Relaxed structures: R-3m AgScO2(0001) on P-1 Nb2Se9(010)

8 cells of AgScO2(0001) on 1 of Nb2Se9(010), with [5-1-40] along [100]; the film is strained by +2.7% and −4.8% in the plane and +0.7% along its normal. The learned potential PET-MAD placed the film on the substrate, for up to three pairs of terminations. DFT then relaxed up to 6 Å on each side of the interface, with the rest of the substrate held and the rest of the film rigid, and the same atoms of each slab alone.

The interface (24 Ag, 12 Nb, 48 O, 24 Sc and 54 Se atoms), relaxed in r2SCAN+rVV10:
162
Lattice="8.2038 0 0 0.6349 8.4455 0 0 0 56" pbc="T T F"
Se 5.919 2.755 6.672
Se 3.917 5.504 7.467
Se 7.97 2.734 7.777
Nb 6.361 4.61 8.319
Se 6.463 7.165 8.578
Se 2.561 4.487 9.116
Se 8.48 5.777 9.183
Se 2.05 7.987 9.178
Se 3.445 0.721 9.267
Nb 4.154 6.569 9.895
Se 5.459 4.1 10.475
Se 1.066 2.545 11.362
Se 6.905 1.44 11.455
Nb 2.346 0.197 11.561
Se 3.545 2.414 12.323
Se 3.222 6.121 12.331
Se 5.186 7.364 12.251
Se 8.697 8.066 12.446
Se 7.018 4.42 13.58
Nb 8.126 2.039 13.722
Se 2.498 1.209 14.078
Se 0.849 4.329 14.693
Se 6.041 1.082 15.038
Se 4.393 4.202 15.653
Nb 6.968 3.372 16.009
Se 8.076 0.99 16.15
Se 7.032 5.791 17.285
Se 3.346 2.997 17.408
Se 4.303 7.735 17.399
Se 2.339 6.492 17.479
Se 8.226 3.973 18.245
Nb 4.53 5.217 18.192
Se 5.815 2.858 18.381
Se 1.404 1.2 19.618
Se 7.197 0.085 19.754
Nb 3.324 7.286 19.807
Se 5.515 6.011 20.52
Se 3.873 1.061 20.592
Se 3.551 4.769 20.6
Se 0.822 6.713 20.715
Se 7.346 3.068 21.849
Nb 0.251 0.686 21.991
Se 3.461 8.302 22.347
Se 1.178 2.976 22.961
Se 7.004 8.175 23.307
Se 4.721 2.849 23.922
Nb 7.296 2.019 24.277
Se 0.836 8.083 24.419
Se 7.36 4.438 25.554
Se 3.674 1.644 25.677
Se 4.631 6.382 25.668
Se 2.667 5.143 25.879
Nb 4.88 3.843 26.447
Se 0.36 2.612 26.492
Se 6.126 1.482 26.626
Se 2.437 8.35 27.643
Nb 3.768 5.99 28.167
Se 3.855 3.341 28.776
Se 5.865 4.532 28.827
Se 5.308 8.154 28.96
Se 7.492 6.896 29.137
Se 1.44 5.272 29.345
Nb 1.599 7.865 29.844
Se 7.796 1.653 29.867
Se 4.024 6.948 30.619
Se 1.694 1.189 31.534
Ag 5.866 1.447 31.625
Ag 7.805 3.63 31.597
Ag 7.521 6.844 31.662
Ag 2.11 5.284 31.761
O 2.312 0.527 33.193
O 4.583 2.59 33.298
O 6.811 4.771 33.29
O 3.697 5.791 33.326
O 6.035 7.936 33.28
O 7.545 1.603 33.433
O 1.518 3.744 33.385
O 0.756 6.869 33.376
Sc 4.131 0.877 34.337
Sc 3.336 4.003 34.337
Sc 5.5 6.167 34.257
Sc 6.279 3.015 34.374
Sc 2.518 7.171 34.414
Sc 7.731 8.301 34.444
Sc 1.042 2.009 34.46
Sc 8.489 5.131 34.483
O 0.699 0.177 35.427
O 5.821 1.234 35.436
O 2.875 2.245 35.403
O 5.068 4.416 35.399
O 2.088 5.444 35.443
O 7.22 6.513 35.432
O 4.285 7.569 35.378
O 8.038 3.356 35.459
Ag 0.623 0.178 37.494
Ag 5.829 1.233 37.494
Ag 2.832 2.289 37.494
Ag 8.039 3.345 37.494
Ag 5.042 4.4 37.494
Ag 2.045 5.456 37.494
Ag 7.252 6.512 37.494
Ag 4.254 7.567 37.494
O 0.599 0.182 39.565
O 5.805 1.238 39.565
O 2.808 2.293 39.565
O 8.015 3.349 39.565
O 5.018 4.405 39.565
O 2.021 5.461 39.565
O 7.228 6.516 39.565
O 4.231 7.572 39.565
Sc 2.358 0.528 40.609
Sc 7.564 1.584 40.609
Sc 4.567 2.64 40.609
Sc 1.57 3.696 40.609
Sc 6.777 4.751 40.609
Sc 3.78 5.807 40.609
Sc 0.783 6.862 40.609
Sc 5.99 7.918 40.609
O 4.117 0.874 41.655
O 1.12 1.929 41.655
O 6.327 2.985 41.655
O 3.33 4.041 41.655
O 8.537 5.096 41.655
O 5.54 6.152 41.655
O 2.543 7.208 41.655
O 7.749 8.263 41.655
Ag 4.094 0.881 43.726
Ag 1.097 1.937 43.726
Ag 6.303 2.993 43.726
Ag 3.306 4.048 43.726
Ag 8.513 5.104 43.726
Ag 5.516 6.16 43.726
Ag 2.519 7.215 43.726
Ag 7.726 8.271 43.726
O 4.091 0.857 45.789
O 1.046 1.959 45.778
O 6.301 2.968 45.789
O 3.256 4.07 45.778
O 8.511 5.08 45.789
O 5.465 6.181 45.778
O 2.517 7.191 45.789
O 7.675 8.293 45.778
Sc 0.643 0.146 46.745
Sc 2.853 2.257 46.745
Sc 5.063 4.369 46.745
Sc 7.272 6.48 46.745
Sc 5.817 1.237 46.898
Sc 8.027 3.349 46.898
Sc 2.033 5.46 46.898
Sc 4.243 7.571 46.898
O 2.367 0.53 47.827
O 4.577 2.641 47.827
O 6.787 4.753 47.827
O 0.792 6.864 47.827
O 7.597 1.556 47.911
O 1.603 3.667 47.911
O 3.813 5.778 47.911
O 6.023 7.89 47.911
Ag 1.249 1.818 49.326
Ag 3.459 3.93 49.326
Ag 5.669 6.041 49.326
Ag 7.878 8.152 49.326

The strained slab of R-3m AgScO2(0001) alone (24 Ag, 48 O and 24 Sc atoms), relaxed in r2SCAN+rVV10:
96
Lattice="8.2038 0 0 0.6349 8.4455 0 0 0 30.72" pbc="T T F"
Ag 5.695 1.332 6.617
Ag 7.905 3.443 6.618
Ag 1.911 5.554 6.617
Ag 4.12 7.667 6.618
O 7.555 1.586 8.029
O 1.561 3.698 8.03
O 3.77 5.809 8.029
O 5.98 7.921 8.03
O 2.385 0.484 8.131
O 4.594 2.596 8.131
O 6.804 4.707 8.131
O 0.81 6.818 8.131
Sc 1.135 1.895 9.048
Sc 3.345 4.007 9.048
Sc 5.554 6.118 9.048
Sc 7.764 8.23 9.048
Sc 4.095 0.88 9.242
Sc 6.305 2.991 9.24
Sc 8.515 5.102 9.242
Sc 2.521 7.214 9.24
O 0.644 0.175 10.168
O 5.911 1.17 10.184
O 2.853 2.287 10.169
O 8.12 3.281 10.184
O 5.063 4.398 10.168
O 2.126 5.393 10.184
O 7.272 6.509 10.169
O 4.336 7.504 10.184
Ag 0.648 0.147 12.246
Ag 5.854 1.203 12.246
Ag 2.857 2.258 12.246
Ag 8.064 3.314 12.246
Ag 5.067 4.37 12.246
Ag 2.07 5.426 12.246
Ag 7.277 6.481 12.246
Ag 4.279 7.537 12.246
O 0.624 0.152 14.317
O 5.83 1.207 14.317
O 2.833 2.263 14.317
O 8.04 3.319 14.317
O 5.043 4.374 14.317
O 2.046 5.43 14.317
O 7.253 6.486 14.317
O 4.256 7.541 14.317
Sc 2.383 0.498 15.362
Sc 7.59 1.554 15.362
Sc 4.593 2.609 15.362
Sc 1.595 3.665 15.362
Sc 6.802 4.721 15.362
Sc 3.805 5.776 15.362
Sc 0.808 6.832 15.362
Sc 6.015 7.888 15.362
O 4.143 0.843 16.408
O 1.145 1.899 16.408
O 6.352 2.954 16.408
O 3.355 4.01 16.408
O 8.562 5.066 16.408
O 5.565 6.121 16.408
O 2.568 7.177 16.408
O 7.774 8.233 16.408
Ag 4.119 0.851 18.478
Ag 1.122 1.907 18.478
Ag 6.328 2.962 18.478
Ag 3.331 4.018 18.478
Ag 8.538 5.074 18.478
Ag 5.541 6.129 18.478
Ag 2.544 7.185 18.478
Ag 7.751 8.241 18.478
O 4.117 0.826 20.541
O 1.071 1.928 20.531
O 6.326 2.938 20.541
O 3.281 4.04 20.531
O 8.536 5.049 20.541
O 5.49 6.151 20.531
O 2.542 7.16 20.541
O 7.7 8.262 20.531
Sc 0.668 0.115 21.497
Sc 2.878 2.227 21.497
Sc 5.088 4.338 21.497
Sc 7.297 6.449 21.497
Sc 5.842 1.207 21.651
Sc 8.052 3.318 21.651
Sc 2.058 5.429 21.651
Sc 4.268 7.541 21.651
O 2.392 0.499 22.579
O 4.602 2.611 22.579
O 6.812 4.722 22.579
O 0.818 6.833 22.579
O 7.623 1.525 22.664
O 1.628 3.636 22.664
O 3.838 5.748 22.664
O 6.048 7.859 22.664
Ag 1.274 1.788 24.078
Ag 3.484 3.899 24.078
Ag 5.694 6.011 24.078
Ag 7.903 8.122 24.078
